Relaxed point defects in BaTa2P2O11 (R-3m)

Each is one defect in a periodic cell, named by the atoms that it adds and removes. Nearby atoms may have rearranged, and its site needn't be the most stable one. Unless it was free, the lattice is the bulk crystal's, which may come from another functional.

O in place of one Ta atom (Ba4O45P8Ta7, charge -5), loosely relaxed in r2SCAN:
64
Lattice="-10.5802 0 0 -5.2901 -9.1627 0 -5.2901 -3.0542 9.7178" pbc="T T T"
Ba -15.738 -9.247 0.281
O -10.556 -5.873 0.435
O -5.489 -5.604 0.399
O -2.871 -1.842 0.383
O -7.525 -1.605 0.394
P -10.594 -6.097 1.916
P -5.381 -5.987 1.873
P -2.621 -1.661 1.884
P -7.765 -1.569 1.911
O -5.195 -7.437 2.094
O -10.487 -7.61 2.239
O -1.396 -0.883 2.167
O -9.042 -0.909 2.264
O -4.164 -5.162 2.43
O -7.73 -3.058 2.385
O -11.929 -5.582 2.51
O -13.115 -3.099 2.493
O -3.912 -0.988 2.457
O -6.533 -0.844 2.54
O -6.652 -5.446 2.597
O -9.434 -5.349 2.608
Ta -10.431 -9.077 3.753
Ta -13.289 -4.692 3.779
Ta -7.978 -4.578 3.856
O -8.953 -8.277 4.506
O -13.629 -6.286 4.684
O -9.285 -3.416 4.685
O -11.701 -8.15 4.78
O -11.888 -4.046 4.918
O -6.606 -3.691 4.867
O -3.924 -3.712 4.861
O -10.513 -10.52 5.013
O -17.894 -9.866 4.979
O -8.013 -5.985 5.017
O -14.2 -9.141 5.083
O -16.518 -7.591 5.073
O -16.665 -10.537 5.237
Ta -7.489 -7.862 5.786
Ta -13.326 -7.848 5.824
Ta -10.659 -2.959 5.902
Ta -5.263 -2.98 5.961
O -10.337 -4.649 7.044
O -9.368 -7.024 7.114
O -11.889 -6.655 7.101
O -15.82 -4.702 7.105
O -14.497 -11.248 7.15
O -14.675 -6.965 7.195
O -19.726 -11.351 7.272
O -6.687 -2.293 7.278
O -18.237 -9.264 7.435
O -13.013 -9.191 7.474
O -17.192 -6.794 7.491
P -10.522 -6.13 7.557
O -11.971 -2.474 7.559
P -13.215 -10.691 7.817
P -15.835 -6.111 7.759
P -18.463 -10.717 7.918
O -10.531 -6.035 9.077
O -15.624 -5.935 9.245
O -13.307 -10.887 9.305
O -18.66 -10.669 9.412
Ba -8.192 -7.601 9.634
Ba -13.124 -7.369 9.632
Ba -10.418 -3.356 9.708

O in place of one Ta atom (Ba4O45P8Ta7, charge -2, atomic moments summing to 0.9 μB), loosely relaxed in r2SCAN:
64
Lattice="-10.5802 0 0 -5.2901 -9.1627 0 -5.2901 -3.0542 9.7178" pbc="T T T"
Ba -10.548 -9.14 0.033
Ba -2.672 -4.467 0.026
Ba -5.361 -9.007 0.322
O -5.289 -5.918 0.443
O -7.518 -1.899 0.406
O -3.1 -1.679 0.426
O -10.635 -6.219 0.534
P -7.821 -1.567 1.854
P -2.791 -1.537 1.907
P -10.579 -6.062 2.026
P -5.291 -6.05 1.96
O -8.985 -0.69 2.093
O -1.425 -1.017 2.172
O -5.537 -7.422 2.448
O -6.506 -0.924 2.424
O -9.175 -9.764 2.523
O -14.499 -5.458 2.456
O -9.219 -5.446 2.454
O -11.715 -5.116 2.504
O -6.392 -5.045 2.499
O -2.961 -2.959 2.561
O -7.995 -2.938 2.629
O -10.731 -7.444 2.705
Ta -10.666 -9.179 3.813
Ta -13.272 -4.57 3.772
Ta -7.873 -4.549 3.751
O -16.364 -9.562 4.353
O -7.601 -6.305 4.633
O -15.575 -10.568 4.743
O -12.175 -8.722 4.802
O -12.896 -6.096 4.775
O -9.436 -4.048 4.83
O -5.118 -1.618 4.811
O -14.727 -4.138 4.917
O -12.101 -3.474 4.914
O -9.342 -8.326 4.981
O -14.932 -7.89 5.135
O -6.804 -3.732 5.059
O -17.377 -9.358 5.234
Ta -13.393 -7.621 5.87
Ta -7.862 -7.647 5.889
Ta -10.606 -3.094 5.941
Ta -5.267 -3.072 6.006
O -11.614 -6.95 7.041
O -9.089 -6.58 7.038
O -16.915 -6.926 7.068
O -14.334 -2.301 7.117
O -9.083 -2.295 7.067
O -11.864 -11.222 7.233
O -10.66 -4.623 7.228
O -17.118 -11.245 7.281
O -13.328 -9.175 7.285
O -8.022 -9.17 7.398
O -14.402 -6.588 7.42
O -5.367 -4.61 7.362
P -10.484 -6.141 7.623
P -13.218 -10.65 7.717
P -18.477 -10.667 7.79
P -15.822 -6.093 7.804
O -10.421 -6.27 9.108
O -13.303 -10.751 9.217
O -18.54 -10.82 9.281
O -16.028 -6.198 9.287
Ba -12.99 -7.613 9.67

O in place of one Ta atom (Ba4O45P8Ta7, charge -4, atomic moments summing to 0.9 μB), loosely relaxed in r2SCAN:
64
Lattice="-10.5802 0 0 -5.2901 -9.1627 0 -5.2901 -3.0542 9.7178" pbc="T T T"
Ba -5.169 -0.227 0.01
Ba -10.604 -0.132 0.323
O -10.62 -5.902 0.442
O -5.484 -5.612 0.401
O -2.792 -1.738 0.401
O -7.49 -1.611 0.416
P -10.583 -6.093 1.929
P -5.341 -6.013 1.861
P -7.801 -1.573 1.915
P -2.674 -1.621 1.923
O -5.136 -7.455 2.091
O -9.148 -1.037 2.219
O -10.459 -7.596 2.286
O -1.542 -0.761 2.347
O -4.127 -5.173 2.411
O -7.67 -3.059 2.406
O -4.053 -1.078 2.439
O -9.379 -5.328 2.533
O -13.11 -3.084 2.462
O -11.948 -9.917 2.599
O -11.876 -5.549 2.581
O -6.602 -5.476 2.626
Ta -10.482 -9.094 3.77
Ta -13.306 -4.663 3.761
Ta -7.928 -4.579 3.803
O -8.915 -8.407 4.502
O -13.595 -6.22 4.733
O -9.283 -3.427 4.654
O -11.643 -8.07 4.828
O -3.945 -3.666 4.815
O -11.902 -3.938 4.925
O -6.626 -3.735 4.904
O -10.596 -10.52 5.044
O -17.719 -10.077 5.039
O -14.145 -9.079 4.983
O -16.622 -7.623 4.992
O -8.102 -5.977 4.998
O -16.461 -10.418 5.243
Ta -13.305 -7.828 5.822
Ta -7.574 -7.756 5.775
Ta -10.579 -3.078 5.926
Ta -5.269 -2.993 5.981
O -10.323 -4.691 7.038
O -14.467 -11.275 7.134
O -9.381 -7.054 7.131
O -15.787 -4.722 7.089
O -14.695 -7.005 7.177
O -11.901 -6.655 7.195
O -19.727 -11.403 7.27
O -18.325 -9.278 7.291
O -6.671 -2.317 7.329
O -13.002 -9.2 7.422
O -6.633 -6.775 7.441
O -11.946 -2.428 7.461
P -10.516 -6.168 7.613
P -15.837 -6.129 7.734
P -13.203 -10.685 7.811
P -18.462 -10.718 7.853
O -10.458 -6.008 9.116
O -15.653 -5.979 9.225
O -13.33 -10.822 9.304
O -18.593 -10.636 9.349
Ba -8.122 -7.585 9.64
Ba -13.154 -7.4 9.643

O in place of one P atom (Ba4O45P7Ta8, charge -1, atomic moments summing to 1.7 μB), loosely relaxed in r2SCAN:
64
Lattice="-10.5802 0 0 -5.2901 -9.1627 0 -5.2901 -3.0542 9.7178" pbc="T T T"
Ba -7.924 -4.561 0.047
Ba -13.209 -4.549 0.028
O -5.12 -5.98 0.539
O -7.922 -1.633 0.537
O -2.85 -1.484 0.53
O -10.719 -6.56 0.622
O -10.732 -6.784 1.922
P -5.312 -6.057 2.032
P -7.856 -1.49 2.04
P -2.641 -1.543 2.018
O -9.938 -7.917 2.254
O -6.706 -9.839 2.409
O -12.017 -9.644 2.401
O -12.826 -5.734 2.402
O -6.73 -5.592 2.419
O -9.262 -4.732 2.384
O -15.704 -7.533 2.465
O -12.95 -3 2.461
O -9.209 -0.922 2.543
O -7.489 -2.804 2.726
O -4.341 -5.112 2.775
O -3.905 -1.063 2.768
Ta -15.876 -9.146 3.75
Ta -8.045 -4.572 3.677
Ta -10.602 -9.23 3.864
Ta -13.229 -4.5 3.877
O -11.791 -7.962 4.646
O -6.588 -8.175 4.719
O -11.594 -4.106 4.723
O -14.467 -8.474 4.811
O -8.381 -6.129 4.809
O -3.778 -3.298 4.838
O -16.104 -10.658 4.858
O -6.322 -4.254 4.867
O -5.846 -1.533 4.873
O -8.968 -3.475 4.995
O -9.24 -8.7 5.063
O -13.559 -5.905 5.135
Ta -13.194 -7.581 5.885
Ta -7.953 -7.584 5.89
Ta -5.355 -3.128 5.882
Ta -10.515 -3.047 5.913
O -13.035 -9.31 6.982
O -6.527 -6.658 7.034
O -12.084 -2.407 7.116
O -9.307 -11.171 7.19
O -18.272 -9.202 7.248
O -11.81 -6.812 7.185
O -10.448 -4.683 7.19
O -6.797 -2.483 7.246
O -14.591 -11.27 7.33
O -14.623 -7.013 7.324
O -9.301 -6.922 7.326
O -15.581 -4.653 7.272
P -18.515 -10.674 7.688
P -13.201 -10.67 7.705
P -15.83 -6.119 7.724
P -10.553 -6.125 7.749
O -18.486 -10.761 9.199
O -13.1 -10.471 9.192
O -16.001 -6.179 9.22
O -10.638 -6.081 9.25
Ba -21.04 -12.061 9.672
Ba -10.664 -3.264 9.673

Ba in place of one O atom (Ba5O43P8Ta8, charge +2), loosely relaxed in r2SCAN:
64
Lattice="-10.5802 0 0 -5.2901 -9.1627 0 -5.2901 -3.0542 9.7178" pbc="T T T"
Ba -5.292 -9.159 0.01
Ba -7.651 -4.412 0.062
Ba -2.931 -4.414 0.062
Ba -5.293 -0.329 0.063
O -5.287 -6.086 0.454
O -7.914 -1.538 0.454
O -2.661 -1.538 0.455
P -10.58 -6.108 1.842
P -5.29 -6.119 1.961
P -7.944 -1.522 1.962
P -2.636 -1.522 1.963
O -10.583 -7.568 2.468
O -5.292 -7.565 2.484
O -11.841 -5.379 2.478
O -9.318 -5.376 2.468
O -6.54 -5.381 2.485
O -4.043 -5.378 2.489
O -7.934 -2.973 2.486
O -2.653 -2.973 2.488
O -9.198 -0.797 2.482
O -6.683 -0.807 2.488
O -3.901 -0.809 2.486
O -1.386 -0.797 2.489
Ta -10.577 -9.143 3.726
Ta -13.205 -4.595 3.724
Ta -7.951 -4.595 3.724
Ta -15.868 -9.165 3.775
O -7.934 -6.106 4.849
O -15.87 -10.675 4.901
O -10.586 -10.671 4.87
O -17.171 -8.412 4.913
O -14.563 -8.409 4.906
O -11.892 -8.398 4.857
O -9.262 -8.4 4.852
O -13.228 -6.104 4.854
O -14.526 -3.828 4.882
O -11.911 -3.822 4.858
O -9.252 -3.829 4.859
O -6.633 -3.82 4.87
Ta -13.187 -7.617 5.917
Ta -7.968 -7.617 5.916
Ta -10.578 -3.099 5.915
Ta -5.288 -3.057 5.9
O -9.322 -6.832 7.249
O -19.793 -11.425 7.312
O -17.246 -11.392 7.253
O -14.493 -11.393 7.25
O -11.946 -11.428 7.318
O -18.494 -9.237 7.253
O -13.245 -9.239 7.253
O -17.116 -6.851 7.252
O -14.626 -6.852 7.254
O -11.838 -6.832 7.25
O -10.58 -4.655 7.254
O -15.873 -4.632 7.315
P -10.579 -6.108 7.739
P -18.544 -10.706 7.793
P -13.196 -10.707 7.794
P -15.871 -6.074 7.794
Ba -15.867 -9.162 8.102
O -18.409 -10.627 9.294
O -13.336 -10.628 9.294
O -15.873 -6.233 9.294
O -10.579 -6.11 9.263

Ba in place of one O atom (Ba5O43P8Ta8, charge +4), loosely relaxed in r2SCAN:
64
Lattice="-10.5802 0 0 -5.2901 -9.1627 0 -5.2901 -3.0542 9.7178" pbc="T T T"
Ba -7.685 -4.427 0.012
Ba -2.898 -4.429 0.011
Ba -5.298 -0.294 0.013
Ba -15.867 -9.159 0.179
O -5.289 -6.185 0.472
O -7.998 -1.494 0.477
O -2.572 -1.491 0.476
P -5.292 -6.12 1.973
P -7.948 -1.52 1.979
P -2.635 -1.517 1.977
O -11.857 -5.367 2.341
O -9.303 -5.368 2.347
O -10.58 -7.58 2.359
P -10.581 -6.104 2.403
O -6.529 -5.335 2.473
O -4.056 -5.335 2.475
O -7.885 -2.979 2.489
O -2.697 -2.978 2.485
O -6.654 -0.838 2.483
O -3.937 -0.839 2.469
O -6.708 -9.964 2.593
O -5.297 -7.534 2.586
O -9.176 -0.811 2.581
Ta -10.579 -9.351 3.813
Ta -15.87 -9.161 3.797
Ta -13.393 -4.486 3.816
Ta -7.771 -4.491 3.814
O -11.876 -8.352 4.729
O -9.254 -8.385 4.73
O -13.194 -6.117 4.719
O -7.957 -6.122 4.724
O -11.88 -3.852 4.723
O -9.291 -3.868 4.719
O -15.869 -10.661 4.964
O -17.145 -8.421 5.001
O -14.572 -8.422 4.972
O -10.587 -10.699 5.075
O -14.557 -3.817 5.08
O -6.615 -3.817 5.085
Ta -13.142 -7.588 5.861
Ta -8.013 -7.591 5.866
Ta -10.579 -3.152 5.858
Ta -5.294 -3.054 6.221
O -13.144 -9.268 7.131
O -14.606 -6.752 7.127
O -6.563 -6.751 7.149
O -12.031 -2.296 7.125
O -9.12 -2.303 7.116
O -8.008 -9.263 7.155
O -11.837 -6.823 7.203
O -9.332 -6.828 7.196
O -10.582 -4.658 7.206
O -19.807 -11.435 7.525
O -11.93 -11.435 7.538
Ba -15.866 -9.159 7.457
O -15.871 -4.614 7.535
P -10.582 -6.106 7.713
P -18.496 -10.682 7.794
P -13.243 -10.679 7.786
P -15.869 -6.128 7.795
O -18.137 -10.493 9.247
O -13.619 -10.471 9.233
O -15.858 -6.548 9.245
O -10.579 -6.109 9.228

Ba in place of one O atom (Ba5O43P8Ta8, charge +3, atomic moments summing to 0.6 μB), loosely relaxed in r2SCAN:
64
Lattice="-10.5802 0 0 -5.2901 -9.1627 0 -5.2901 -3.0542 9.7178" pbc="T T T"
Ba -7.709 -4.439 0.034
Ba -2.874 -4.442 0.033
Ba -5.296 -0.266 0.036
Ba -15.864 -9.155 0.105
O -5.291 -6.177 0.469
O -7.977 -1.504 0.474
O -2.585 -1.496 0.472
P -10.581 -6.107 2.037
P -5.292 -6.125 1.972
P -7.952 -1.516 1.978
P -2.628 -1.514 1.975
O -10.579 -7.588 2.409
O -11.86 -5.364 2.414
O -9.295 -5.367 2.401
O -4.05 -5.355 2.472
O -6.529 -5.347 2.472
O -7.914 -2.971 2.492
O -2.672 -2.972 2.483
O -6.67 -0.823 2.487
O -3.921 -0.83 2.473
O -14.477 -9.961 2.557
O -6.696 -9.956 2.576
O -5.299 -7.543 2.577
Ta -15.867 -9.163 3.807
Ta -10.576 -9.239 3.756
Ta -13.297 -4.543 3.757
Ta -7.868 -4.548 3.757
O -11.874 -8.357 4.789
O -9.244 -8.396 4.778
O -13.217 -6.114 4.779
O -7.93 -6.129 4.769
O -9.29 -3.877 4.784
O -11.903 -3.835 4.794
O -15.86 -10.668 4.965
O -10.594 -10.676 4.974
O -17.14 -8.432 5.02
O -14.567 -8.428 4.982
O -14.55 -3.826 4.97
O -6.643 -3.814 4.984
Ta -13.143 -7.591 5.896
Ta -8.008 -7.595 5.898
Ta -10.579 -3.15 5.893
Ta -5.296 -3.054 6.053
O -13.164 -9.262 7.181
O -7.989 -9.254 7.205
O -14.612 -6.776 7.176
O -11.838 -6.822 7.243
O -9.331 -6.824 7.228
O -6.558 -6.772 7.193
O -12.011 -2.274 7.176
O -9.138 -2.287 7.164
O -10.585 -4.655 7.253
O -19.813 -11.438 7.436
O -15.871 -4.606 7.449
O -11.922 -11.44 7.459
Ba -15.863 -9.16 7.519
P -18.529 -10.699 7.801
P -13.213 -10.698 7.796
P -15.869 -6.092 7.801
P -10.581 -6.105 7.753
O -18.257 -10.559 9.279
O -13.509 -10.537 9.267
O -15.861 -6.414 9.275
O -10.573 -6.115 9.267

Ba in place of one O atom (Ba5O43P8Ta8, charge +5, atomic moments summing to 0.9 μB), loosely relaxed in r2SCAN:
64
Lattice="-10.5802 0 0 -5.2901 -9.1627 0 -5.2901 -3.0542 9.7178" pbc="T T T"
Ba -7.666 -4.451 0.029
Ba -2.916 -4.446 0.032
Ba -5.292 -0.283 0.012
Ba -15.871 -9.138 0.157
O -5.292 -6.186 0.488
O -8 -1.502 0.479
O -2.567 -1.497 0.48
P -5.292 -6.124 1.989
P -7.949 -1.525 1.98
P -2.632 -1.522 1.98
O -11.857 -5.367 2.344
O -9.301 -5.37 2.35
O -10.58 -7.58 2.364
P -10.581 -6.104 2.408
O -6.529 -5.343 2.489
O -4.054 -5.344 2.488
O -7.889 -2.98 2.494
O -2.694 -2.978 2.49
O -6.66 -0.834 2.482
O -3.93 -0.835 2.47
O -14.464 -9.971 2.586
O -6.71 -9.959 2.601
O -5.3 -7.54 2.6
Ta -10.579 -9.353 3.793
Ta -15.866 -9.173 3.778
Ta -13.387 -4.488 3.814
Ta -7.777 -4.491 3.811
O -11.873 -8.357 4.732
O -9.251 -8.393 4.732
O -13.184 -6.119 4.728
O -7.964 -6.124 4.735
O -11.879 -3.852 4.727
O -9.294 -3.87 4.723
O -15.872 -10.651 4.972
O -17.135 -8.418 5.019
O -14.583 -8.413 4.983
O -10.59 -10.7 5.05
O -14.556 -3.821 5.074
O -6.619 -3.82 5.079
Ta -13.119 -7.575 5.872
Ta -8.041 -7.576 5.88
Ta -10.58 -3.166 5.862
Ta -5.295 -3.05 6.202
O -13.147 -9.268 7.114
O -8.002 -9.261 7.14
O -14.612 -6.758 7.113
O -6.555 -6.758 7.136
O -12.032 -2.289 7.112
O -9.12 -2.299 7.103
O -11.837 -6.82 7.215
O -9.336 -6.825 7.207
O -10.583 -4.653 7.218
O -19.812 -11.431 7.509
O -11.925 -11.432 7.524
Ba -15.863 -9.168 7.512
O -15.87 -4.608 7.522
P -10.584 -6.098 7.728
P -18.503 -10.684 7.775
P -13.237 -10.681 7.767
P -15.868 -6.114 7.771
O -18.14 -10.491 9.228
O -13.615 -10.469 9.214
O -15.857 -6.538 9.223
O -10.579 -6.106 9.24

Ta in place of one O atom (Ba4O43P8Ta9, charge +1), loosely relaxed in r2SCAN:
64
Lattice="-10.5802 0 0 -5.2901 -9.1627 0 -5.2901 -3.0542 9.7178" pbc="T T T"
Ba -2.567 -4.409 0.006
O -5.45 -6.111 0.445
O -10.551 -5.809 0.52
O -2.593 -1.419 0.516
O -7.596 -1.804 0.584
P -5.273 -6.167 1.927
P -10.76 -6.18 1.953
P -7.904 -1.674 2.047
P -2.645 -1.468 2.022
O -10.869 -7.714 2.164
O -9.245 -0.916 2.26
O -15.583 -7.609 2.387
O -4.162 -5.223 2.424
O -12.047 -5.521 2.493
O -13.109 -2.94 2.488
O -4.001 -0.883 2.515
O -6.765 -9.806 2.608
O -6.602 -5.683 2.623
O -8.119 -3.108 2.646
O -9.539 -5.741 2.836
O -6.804 -0.893 2.786
Ta -15.701 -9.206 3.692
Ta -10.581 -9.054 3.764
Ta -13.34 -4.542 3.781
Ta -7.747 -4.7 3.851
O -8.961 -8.387 4.619
O -14.164 -8.688 4.679
O -10.507 -1.682 4.666
O -16.786 -8.091 4.801
O -11.862 -4.061 4.838
O -3.899 -3.428 4.782
O -11.576 -7.784 4.943
Ta -9.617 -6.389 4.9
O -13.66 -6.047 4.891
O -9.322 -4.312 5.036
O -6.528 -3.89 4.958
O -10.752 -10.403 5.102
Ta -13.233 -7.595 5.907
Ta -7.635 -7.609 5.892
Ta -10.619 -3.089 5.899
Ta -5.246 -2.882 5.993
O -17.316 -11.305 6.962
O -9.586 -6.794 6.95
O -13.13 -9.265 7.112
O -9.194 -2.256 7.064
O -14.721 -7.001 7.186
O -15.6 -4.605 7.157
O -9.212 -11.266 7.335
O -7.932 -9.096 7.308
O -6.589 -6.581 7.284
O -10.751 -4.611 7.34
O -6.713 -2.343 7.321
O -12.053 -6.733 7.418
P -13.267 -10.69 7.697
P -18.462 -10.587 7.74
P -15.791 -6.017 7.736
P -10.703 -6.092 7.801
O -18.244 -10.702 9.217
O -13.423 -10.638 9.189
O -15.751 -5.965 9.239
O -10.383 -6.185 9.254
Ba -13.351 -7.718 9.708
Ba -10.591 -3.197 9.706
Ba -5.376 -3.081 9.696

Ta in place of one O atom (Ba4O43P8Ta9, charge +5), loosely relaxed in r2SCAN:
64
Lattice="-10.5802 0 0 -5.2901 -9.1627 0 -5.2901 -3.0542 9.7178" pbc="T T T"
Ba -8.086 -4.669 0.085
Ba -10.586 -0.297 0.057
Ba -5.255 -0.064 0.112
O -5.211 -6.005 0.425
O -2.616 -1.469 0.54
O -7.804 -1.396 0.55
O -10.721 -5.806 0.63
P -5.335 -6.081 1.903
P -7.98 -1.477 2.042
P -2.725 -1.51 2.023
P -10.571 -6.093 2.08
O -10.657 -7.602 2.389
O -5.437 -7.532 2.411
O -9.322 -0.805 2.436
O -14.591 -5.484 2.55
O -6.499 -5.252 2.47
O -13.228 -3.013 2.521
O -8.055 -2.956 2.509
O -4.056 -0.955 2.55
O -9.243 -5.531 2.612
O -6.829 -9.942 2.687
O -12.106 -9.949 2.808
O -11.746 -5.424 2.893
Ta -13.299 -4.577 3.602
Ta -15.951 -9.054 3.689
Ta -7.913 -4.547 3.741
Ta -10.59 -9.049 3.788
O -9.067 -8.236 4.546
O -14.354 -8.386 4.561
O -15.779 -10.616 4.841
O -7.687 -5.967 4.917
O -9.41 -3.976 4.86
O -14.537 -3.841 4.939
O -6.666 -3.531 4.851
O -17.008 -8.265 5.016
O -11.682 -8.045 4.982
O -10.465 -10.441 5.179
O -13.417 -5.945 5.184
O -12.148 -3.728 5.162
Ta -13.285 -7.86 5.919
Ta -7.951 -7.561 5.881
Ta -10.441 -2.896 5.904
Ta -5.346 -2.907 5.933
Ta -13.223 -4.578 6.559
O -9.722 -6.603 6.862
O -13.025 -9.463 7.007
O -8.06 -9.291 6.991
O -15.267 -4.91 7.115
O -14.787 -7.335 7.225
O -13.919 -2.769 7.17
O -9.096 -2.397 7.247
O -6.648 -6.671 7.3
O -11.196 -4.418 7.32
P -17.966 -10.665 7.443
O -12.303 -6.44 7.376
O -6.571 -2.469 7.461
P -10.79 -5.973 7.737
P -13.142 -10.79 7.809
P -15.811 -6.301 7.754
O -17.894 -10.634 8.95
O -15.739 -6.126 9.237
O -10.536 -6.022 9.191
O -13.284 -10.569 9.268
Ba -18.54 -7.84 9.574

Ta in place of one O atom (Ba4O43P8Ta9, charge -1), loosely relaxed in r2SCAN:
64
Lattice="-10.5802 0 0 -5.2901 -9.1627 0 -5.2901 -3.0542 9.7178" pbc="T T T"
Ba -13.215 -4.841 0
Ba -5.64 -8.987 0.087
Ba -8.052 -4.595 0.08
O -5.081 -6.09 0.545
O -7.706 -1.738 0.494
O -2.689 -1.218 0.472
O -10.689 -5.896 0.584
P -2.632 -1.506 1.95
P -7.95 -1.601 1.978
P -10.487 -6.155 2.052
P -5.167 -6.051 2.056
O -14.454 -9.832 2.245
O -2.596 -3.033 2.207
O -10.625 -7.671 2.34
O -5.449 -7.502 2.536
O -9.076 -5.688 2.465
O -6.378 -5.168 2.471
O -11.949 -0.826 2.539
O -8.187 -3.005 2.583
O -6.705 -0.94 2.636
O -3.912 -0.938 2.61
O -14.448 -5.49 2.658
O -11.552 -5.392 2.881
Ta -15.768 -9.171 3.757
Ta -10.58 -9.17 3.794
Ta -7.832 -4.677 3.845
Ta -13.004 -4.364 3.821
O -12.143 -2.711 4.622
O -9.197 -8.242 4.677
O -14.564 -8.024 4.702
O -9.896 -1.49 4.698
O -11.898 -8.239 4.793
O -9.464 -4.387 4.804
O -7.462 -6.215 4.855
O -3.967 -3.746 4.932
O -6.707 -3.641 4.892
O -17.127 -8.733 4.997
O -10.546 -10.547 5.072
O -13.033 -5.805 5.337
Ta -10.42 -3.054 5.734
Ta -7.865 -7.759 5.928
Ta -13.235 -7.579 5.945
Ta -5.294 -2.988 6.074
Ta -12.769 -3.902 6.291
O -13.423 -9.339 6.965
O -9.352 -6.76 7.006
O -8.092 -9.351 7.123
O -10.982 -4.785 7.22
O -5.378 -4.717 7.208
O -17.131 -6.969 7.345
O -14.617 -6.84 7.348
O -6.937 -2.382 7.256
O -9.431 -2.311 7.337
O -11.819 -7.135 7.456
P -18.705 -10.901 7.608
O -9.723 -11.137 7.662
P -13.41 -10.686 7.704
P -10.592 -6.228 7.747
P -15.914 -6.134 7.832
O -18.233 -10.837 9.068
O -13.371 -10.47 9.196
O -10.324 -6.135 9.221
O -15.915 -6.045 9.33
Ba -10.67 -3.233 9.706

Ta in place of one O atom (Ba4O43P8Ta9, charge +4, atomic moments summing to 0.8 μB), loosely relaxed in r2SCAN:
64
Lattice="-10.5802 0 0 -5.2901 -9.1627 0 -5.2901 -3.0542 9.7178" pbc="T T T"
Ba -10.615 -0.241 0.039
Ba -8.082 -4.661 0.064
Ba -5.23 -0.044 0.106
O -5.167 -6.03 0.441
O -7.805 -1.387 0.544
O -10.604 -5.925 0.553
O -2.596 -1.43 0.557
P -5.345 -6.082 1.919
P -10.56 -6.121 2.029
P -7.989 -1.471 2.035
P -2.725 -1.523 2.039
O -10.633 -7.612 2.41
O -5.477 -7.537 2.417
O -6.543 -5.262 2.422
O -9.336 -0.801 2.424
O -2.659 -3.027 2.504
O -8.061 -2.95 2.5
O -4.068 -0.972 2.546
O -14.638 -5.48 2.612
O -9.302 -5.476 2.626
O -6.844 -9.956 2.733
O -11.815 -5.445 2.688
O -12.118 -9.945 2.806
Ta -13.268 -4.597 3.629
Ta -15.954 -9.052 3.708
Ta -7.926 -4.54 3.749
Ta -10.589 -9.077 3.809
O -14.355 -8.353 4.538
O -9.057 -8.284 4.563
O -6.586 -3.613 4.81
O -15.778 -10.588 4.878
O -7.734 -5.999 4.88
O -9.322 -3.896 4.918
O -16.996 -8.253 5.042
O -11.68 -8.094 5.007
O -14.463 -3.811 4.987
O -13.323 -5.949 5.132
O -12.037 -3.805 5.054
O -10.473 -10.478 5.165
Ta -13.296 -7.79 5.902
Ta -7.959 -7.573 5.9
Ta -10.498 -2.896 5.914
Ta -5.331 -2.942 5.952
Ta -13.18 -4.543 6.621
O -9.69 -6.656 6.88
O -13.086 -9.416 7.017
O -8.069 -9.275 7.023
O -15.348 -4.838 7.144
O -14.811 -7.266 7.195
O -14.023 -2.671 7.218
O -6.68 -6.636 7.304
O -11.108 -4.459 7.336
O -9.162 -2.348 7.286
P -18.052 -10.709 7.44
O -12.262 -6.462 7.398
O -6.63 -2.449 7.406
P -15.839 -6.247 7.748
P -13.179 -10.756 7.794
P -10.751 -6.004 7.753
O -17.895 -10.657 8.948
O -15.755 -6.123 9.24
O -10.491 -6.064 9.208
O -13.249 -10.556 9.266
Ba -18.489 -7.897 9.598

P in place of one O atom (Ba4O43P9Ta8, charge +1), loosely relaxed in r2SCAN:
64
Lattice="-10.5802 0 0 -5.2901 -9.1627 0 -5.2901 -3.0542 9.7178" pbc="T T T"
Ba -2.807 -4.298 0.023
Ba -5.16 -0.382 0.041
Ba -0.158 -0.01 0.027
O -5.035 -6.143 0.518
O -7.859 -1.521 0.488
O -2.691 -1.548 0.575
P -10.789 -6.197 1.945
P -5.305 -6.127 1.996
P -7.928 -1.517 1.994
P -2.669 -1.533 2.092
O -9.413 -5.517 2.23
O -6.581 -5.284 2.298
O -11.927 -5.28 2.445
O -14.383 -9.784 2.481
O -5.536 -7.574 2.513
O -8.154 -2.977 2.49
O -9.1 -9.78 2.592
O -10.868 -7.569 2.648
O -2.908 -2.972 2.599
O -11.882 -1.005 2.566
O -6.585 -1.012 2.569
O -14.705 -5.486 2.759
Ta -8.009 -4.649 3.654
Ta -15.857 -9.16 3.8
Ta -10.608 -9.185 3.881
Ta -13.259 -4.594 3.871
O -7.681 -6.218 4.634
O -6.681 -3.711 4.733
O -15.421 -10.684 4.845
O -9.366 -4.135 4.831
O -11.951 -3.554 4.769
O -17.373 -8.774 4.884
O -12.147 -8.79 4.914
O -14.774 -8.048 4.874
O -12.849 -6.149 4.867
O -4.924 -1.56 4.929
O -9.467 -8.163 4.974
O -14.549 -4.052 5.134
Ta -13.26 -7.657 5.936
Ta -7.898 -7.63 5.899
Ta -5.396 -3.094 5.912
Ta -10.535 -3.038 5.893
O -17.162 -11.213 7.073
O -11.929 -11.234 7.103
O -17.015 -6.852 7.078
O -11.715 -7.026 7.156
O -14.506 -6.606 7.234
O -9.199 -6.614 7.16
O -10.779 -4.663 7.164
O -13.463 -9.227 7.272
O -8.009 -9.122 7.318
O -5.456 -4.57 7.302
O -9.108 -2.428 7.261
P -10.573 -6.115 7.646
O -19.596 -11.391 7.731
P -15.865 -6.055 7.74
P -13.236 -10.685 7.752
P -18.339 -10.558 7.807
O -13.087 -10.744 9.244
O -15.927 -6.102 9.241
O -10.592 -6.14 9.165
O -17.823 -10.382 9.326
P -16.225 -9.469 9.483
Ba -13.124 -7.423 9.643
